Relaxed surfaces of Ti4Ni5Sb5 (I-4)

Miller indices refer to the conventional cell with roughly a = 9.3 Å, c = 5.9 Å. A slab's termination, or an adsorbate's site, needn't be the most stable one. Unless it was free, the lattice is the bulk crystal's, which may come from another functional.

A (210) slab with N added as an adsorbate (1 N, 50 Ni, 50 Sb and 40 Ti atoms), relaxed in r2SCAN with the first 84 atoms held:
141
Lattice="11.7736 0 0 0 20.6864 0 0 0 23.2016" pbc="T T F"
Sb 2.957 0.008 5.964
Sb 8.843 0.008 5.964
Sb 3.029 16.724 5.968
Sb 8.916 16.724 5.968
Sb 3.029 4.093 6.096
Sb 8.916 4.093 6.096
Sb 3.102 8.107 6.074
Sb 8.988 8.107 6.074
Ti 5.86 0.001 6.257
Ti 11.747 0.001 6.257
Sb 2.759 12.423 6.252
Sb 8.645 12.423 6.252
Ni 1.601 14.675 6.323
Ni 7.488 14.675 6.323
Ti 0.025 16.714 6.293
Ti 5.912 16.714 6.293
Ni 1.421 2.043 6.378
Ni 7.308 2.043 6.378
Ti 0.073 4.076 6.369
Ti 5.96 4.076 6.369
Ti 0.14 8.143 6.382
Ti 6.027 8.143 6.382
Ni 1.642 10.172 6.376
Ni 7.529 10.172 6.376
Ni 1.389 18.674 6.381
Ni 7.275 18.674 6.381
Ni 1.504 6.133 6.526
Ni 7.391 6.133 6.526
Sb 5.809 14.422 8.112
Sb 11.696 14.422 8.112
Sb 5.865 10.462 8.182
Sb 11.751 10.462 8.182
Ti 2.896 14.538 8.209
Ti 8.783 14.538 8.209
Ni 4.306 20.681 8.185
Ni 10.193 20.681 8.185
Ti 2.938 2.045 8.255
Ti 8.825 2.045 8.255
Ni 4.494 4.011 8.315
Ni 10.381 4.011 8.315
Ni 4.506 8.344 8.291
Ni 10.393 8.344 8.291
Ti 2.943 10.32 8.254
Ti 8.829 10.32 8.254
Ni 4.281 12.428 8.343
Ni 10.167 12.428 8.343
Ni 4.42 16.599 8.254
Ni 10.307 16.599 8.254
Ti 2.925 18.646 8.258
Ti 8.812 18.646 8.258
Sb 5.878 1.929 8.409
Sb 11.765 1.929 8.409
Sb 5.791 6.159 8.375
Sb 11.678 6.159 8.375
Sb 5.852 18.738 8.407
Sb 11.739 18.738 8.407
Ni 1.338 14.482 10.2
Ni 7.225 14.482 10.2
Sb 2.948 4.222 10.307
Sb 8.835 4.222 10.307
Sb 2.887 8.202 10.266
Sb 8.774 8.202 10.266
Ti 5.844 12.407 10.344
Ti 11.731 12.407 10.344
Ti 0.006 16.558 10.302
Ti 5.893 16.558 10.302
Ni 1.55 18.526 10.337
Ni 7.436 18.526 10.337
Sb 2.932 0 10.351
Sb 8.819 0 10.351
Ni 1.55 2.16 10.365
Ni 7.436 2.16 10.365
Ti 0.006 4.128 10.4
Ti 5.893 4.128 10.4
Ti 5.844 8.279 10.357
Ti 11.731 8.279 10.357
Ni 1.417 10.343 10.351
Ni 7.303 10.343 10.351
Sb 2.887 12.484 10.436
Sb 8.774 12.484 10.436
Sb 2.948 16.464 10.395
Sb 8.835 16.464 10.395
Ni 1.338 6.204 10.501
Ni 7.225 6.204 10.501
Sb 5.857 1.942 12.286
Sb 11.751 1.946 12.253
Sb 5.793 14.521 12.324
Sb 11.676 14.52 12.321
Sb 5.882 18.734 12.291
Ti 2.961 2.033 12.433
Ni 4.436 4.1 12.432
Ni 10.18 8.245 12.36
Ni 4.267 8.267 12.363
Ti 2.941 10.376 12.443
Ti 8.833 10.363 12.444
Ni 4.507 12.339 12.41
Ni 10.393 12.336 12.41
Ni 4.49 16.661 12.39
Ni 10.394 16.673 12.382
Ti 8.837 18.642 12.443
Sb 11.765 18.786 12.358
Ni 10.166 0.022 12.528
Ti 8.813 2.046 12.458
Ni 10.276 4.07 12.452
Ti 2.884 6.147 12.507
Ti 8.798 6.147 12.489
Sb 5.864 10.224 12.52
Sb 11.754 10.221 12.518
Ti 2.924 18.621 12.458
Ni 4.327 20.67 12.496
Sb 11.701 6.213 12.62
Sb 5.803 6.28 12.577
Ni 1.506 14.539 14.168
Ni 7.398 14.544 14.171
Ni 1.588 1.982 14.272
Ni 7.239 2.012 14.321
Ni 1.645 10.521 14.332
Ni 7.53 10.514 14.324
Ti 0.14 12.542 14.32
Ti 6.031 12.541 14.322
Ti 0.087 16.589 14.32
Ti 5.971 16.59 14.333
Ni 7.311 18.616 14.318
Ti 5.906 3.992 14.394
Ni 1.644 6.038 14.411
Ni 7.472 6.045 14.367
Sb 2.744 8.281 14.444
Sb 8.648 8.268 14.443
Ni 1.474 18.609 14.353
Ti 5.866 20.663 14.433
Ti 11.631 0.267 14.6
Ti 11.654 3.636 14.636
Sb 3.105 12.58 14.63
Sb 8.991 12.573 14.629
Sb 3.046 16.559 14.619
Sb 8.929 16.58 14.602
Sb 3.07 3.985 14.699
Sb 8.839 3.98 14.729
Sb 3.015 20.626 14.713
Sb 8.788 20.674 14.736
N 11.695 1.971 15.387

A (210) slab (50 Ni, 50 Sb and 40 Ti atoms), relaxed in r2SCAN with the first 84 atoms held:
140
Lattice="11.7736 0 0 0 20.6864 0 0 0 23.2016" pbc="T T F"
Sb 2.957 0.008 5.964
Sb 8.843 0.008 5.964
Sb 3.029 16.724 5.968
Sb 8.916 16.724 5.968
Sb 3.029 4.093 6.096
Sb 8.916 4.093 6.096
Sb 3.102 8.107 6.074
Sb 8.988 8.107 6.074
Ti 5.86 0.001 6.257
Ti 11.747 0.001 6.257
Sb 2.759 12.423 6.252
Sb 8.645 12.423 6.252
Ni 1.601 14.675 6.323
Ni 7.488 14.675 6.323
Ti 0.025 16.714 6.293
Ti 5.912 16.714 6.293
Ni 1.421 2.043 6.378
Ni 7.308 2.043 6.378
Ti 0.073 4.076 6.369
Ti 5.96 4.076 6.369
Ti 0.14 8.143 6.382
Ti 6.027 8.143 6.382
Ni 1.642 10.172 6.376
Ni 7.529 10.172 6.376
Ni 1.389 18.674 6.381
Ni 7.275 18.674 6.381
Ni 1.504 6.133 6.526
Ni 7.391 6.133 6.526
Sb 5.809 14.422 8.112
Sb 11.696 14.422 8.112
Sb 5.865 10.462 8.182
Sb 11.751 10.462 8.182
Ti 2.896 14.538 8.209
Ti 8.783 14.538 8.209
Ni 4.306 20.681 8.185
Ni 10.193 20.681 8.185
Ti 2.938 2.045 8.255
Ti 8.825 2.045 8.255
Ni 4.494 4.011 8.315
Ni 10.381 4.011 8.315
Ni 4.506 8.344 8.291
Ni 10.393 8.344 8.291
Ti 2.943 10.32 8.254
Ti 8.829 10.32 8.254
Ni 4.281 12.428 8.343
Ni 10.167 12.428 8.343
Ni 4.42 16.599 8.254
Ni 10.307 16.599 8.254
Ti 2.925 18.646 8.258
Ti 8.812 18.646 8.258
Sb 5.878 1.929 8.409
Sb 11.765 1.929 8.409
Sb 5.791 6.159 8.375
Sb 11.678 6.159 8.375
Sb 5.852 18.738 8.407
Sb 11.739 18.738 8.407
Ni 1.338 14.482 10.2
Ni 7.225 14.482 10.2
Sb 2.948 4.222 10.307
Sb 8.835 4.222 10.307
Sb 2.887 8.202 10.266
Sb 8.774 8.202 10.266
Ti 5.844 12.407 10.344
Ti 11.731 12.407 10.344
Ti 0.006 16.558 10.302
Ti 5.893 16.558 10.302
Ni 1.55 18.526 10.337
Ni 7.436 18.526 10.337
Sb 2.932 0 10.351
Sb 8.819 0 10.351
Ni 1.55 2.16 10.365
Ni 7.436 2.16 10.365
Ti 0.006 4.128 10.4
Ti 5.893 4.128 10.4
Ti 5.844 8.279 10.357
Ti 11.731 8.279 10.357
Ni 1.417 10.343 10.351
Ni 7.303 10.343 10.351
Sb 2.887 12.484 10.436
Sb 8.774 12.484 10.436
Sb 2.948 16.464 10.395
Sb 8.835 16.464 10.395
Ni 1.338 6.204 10.501
Ni 7.225 6.204 10.501
Sb 5.852 1.948 12.294
Sb 11.739 1.948 12.294
Sb 5.791 14.527 12.327
Sb 11.678 14.527 12.327
Sb 5.878 18.757 12.292
Sb 11.765 18.757 12.293
Ti 2.925 2.041 12.444
Ti 8.812 2.041 12.444
Ni 4.421 4.087 12.447
Ni 10.307 4.087 12.448
Ni 4.28 8.258 12.359
Ni 10.167 8.258 12.359
Ti 2.943 10.367 12.448
Ti 8.83 10.366 12.448
Ni 4.506 12.342 12.41
Ni 10.393 12.342 12.41
Ni 4.494 16.675 12.386
Ni 10.381 16.675 12.386
Ti 2.938 18.641 12.447
Ti 8.825 18.641 12.447
Ni 4.306 0.006 12.517
Ni 10.193 0.006 12.517
Ti 2.897 6.148 12.493
Ti 8.784 6.148 12.492
Sb 5.864 10.224 12.519
Sb 11.751 10.224 12.519
Sb 5.809 6.264 12.59
Sb 11.696 6.264 12.589
Ni 1.504 14.553 14.177
Ni 7.391 14.554 14.177
Ni 1.389 2.013 14.32
Ni 7.275 2.012 14.32
Ni 1.642 10.514 14.325
Ni 7.528 10.514 14.326
Ti 0.14 12.543 14.319
Ti 6.027 12.543 14.319
Ti 0.074 16.611 14.332
Ti 5.96 16.611 14.332
Ni 1.422 18.644 14.324
Ni 7.308 18.643 14.323
Ti 5.86 -0.001 14.445
Ti 11.747 -0.001 14.445
Ti 0.025 3.972 14.41
Ti 5.913 3.973 14.409
Ni 1.602 6.011 14.378
Ni 7.49 6.012 14.378
Sb 2.757 8.263 14.45
Sb 8.645 8.264 14.45
Sb 3.102 12.578 14.627
Sb 8.988 12.579 14.627
Sb 3.029 16.594 14.606
Sb 8.916 16.594 14.605
Sb 3.031 3.963 14.734
Sb 8.917 3.962 14.734
Sb 2.957 20.679 14.738
Sb 8.844 20.678 14.738
